Relaxed surfaces of GeGa3Ti12 (P-6m2)

Miller indices refer to the conventional cell with roughly a = 5.7 Å, c = 9.2 Å. A slab's termination, or an adsorbate's site, needn't be the most stable one. Unless it was free, the lattice is the bulk crystal's, which may come from another functional.

A (0001) slab (3 Ga, 1 Ge and 12 Ti atoms), relaxed in r2SCAN with the first 8 atoms held:
16
Lattice="5.6814 0 0 -2.8407 4.9202 0 0 0 21.6171" pbc="T T F"
Ge 0 3.28 6.022
Ti 1.453 0.839 6.187
Ti 4.228 0.839 6.187
Ti 2.841 3.242 6.187
Ga 2.841 1.64 8.411
Ti 0 1.681 8.393
Ti -1.385 4.08 8.393
Ti 1.385 4.08 8.393
Ga 0 3.28 10.714
Ti 1.446 0.835 10.769
Ti 4.235 0.835 10.769
Ti 2.841 3.251 10.769
Ga 2.841 1.64 13.048
Ti 0 1.684 12.979
Ti -1.382 4.078 12.979
Ti 1.382 4.078 12.979

A (0001) slab with H added as an adsorbate (3 Ga, 1 Ge, 1 H and 12 Ti atoms), relaxed in r2SCAN with the first 8 atoms held:
17
Lattice="5.6814 0 0 -2.8407 4.9202 0 0 0 21.6171" pbc="T T F"
Ga 2.841 1.64 6.119
Ti 0 1.678 6.175
Ti -1.387 4.081 6.175
Ti 1.387 4.081 6.175
Ti 1.451 0.838 8.412
Ti 4.23 0.838 8.412
Ti 2.841 3.244 8.412
Ga 0 3.28 8.412
Ga 2.841 1.64 10.722
Ti 0.001 1.678 10.781
Ti -1.386 4.081 10.781
Ti 1.387 4.08 10.781
Ti 1.46 0.842 12.974
Ti 4.224 0.843 12.975
Ti 2.842 3.237 12.974
Ge 0.002 3.28 13.1
H 2.842 1.641 14.056

A (0001) slab with H added as an adsorbate (3 Ga, 1 Ge, 1 H and 12 Ti atoms), relaxed in r2SCAN with the first 8 atoms held:
17
Lattice="5.6814 0 0 -2.8407 4.9202 0 0 0 21.6171" pbc="T T F"
Ge 0 3.28 6.022
Ti 1.453 0.839 6.187
Ti 4.228 0.839 6.187
Ti 2.841 3.242 6.187
Ga 2.841 1.64 8.411
Ti 0 1.681 8.393
Ti -1.385 4.08 8.393
Ti 1.385 4.08 8.393
Ga 0 3.28 10.721
Ti 1.44 0.832 10.763
Ti 4.241 0.832 10.763
Ti 2.841 3.257 10.763
Ga 2.841 1.639 13.01
Ti 0 1.678 12.989
Ti -1.388 4.081 12.988
Ti 1.388 4.081 12.988
H 0 3.28 14.079

A (0001) slab with H added as an adsorbate (3 Ga, 1 Ge, 1 H and 12 Ti atoms), relaxed in r2SCAN with the first 8 atoms held:
17
Lattice="5.6814 0 0 -2.8407 4.9202 0 0 0 21.6171" pbc="T T F"
Ge 0 3.28 6.022
Ti 1.453 0.839 6.187
Ti 4.228 0.839 6.187
Ti 2.841 3.242 6.187
Ga 2.841 1.64 8.411
Ti 0 1.681 8.393
Ti -1.385 4.08 8.393
Ti 1.385 4.08 8.393
Ga 0 3.28 10.721
Ti 1.448 0.836 10.777
Ti 4.234 0.836 10.777
Ti 2.841 3.249 10.777
Ga 2.841 1.64 13.029
Ti 0.001 1.675 12.973
Ti -1.39 4.083 12.973
Ti 1.391 4.083 12.973
H 0.002 0.001 14.069
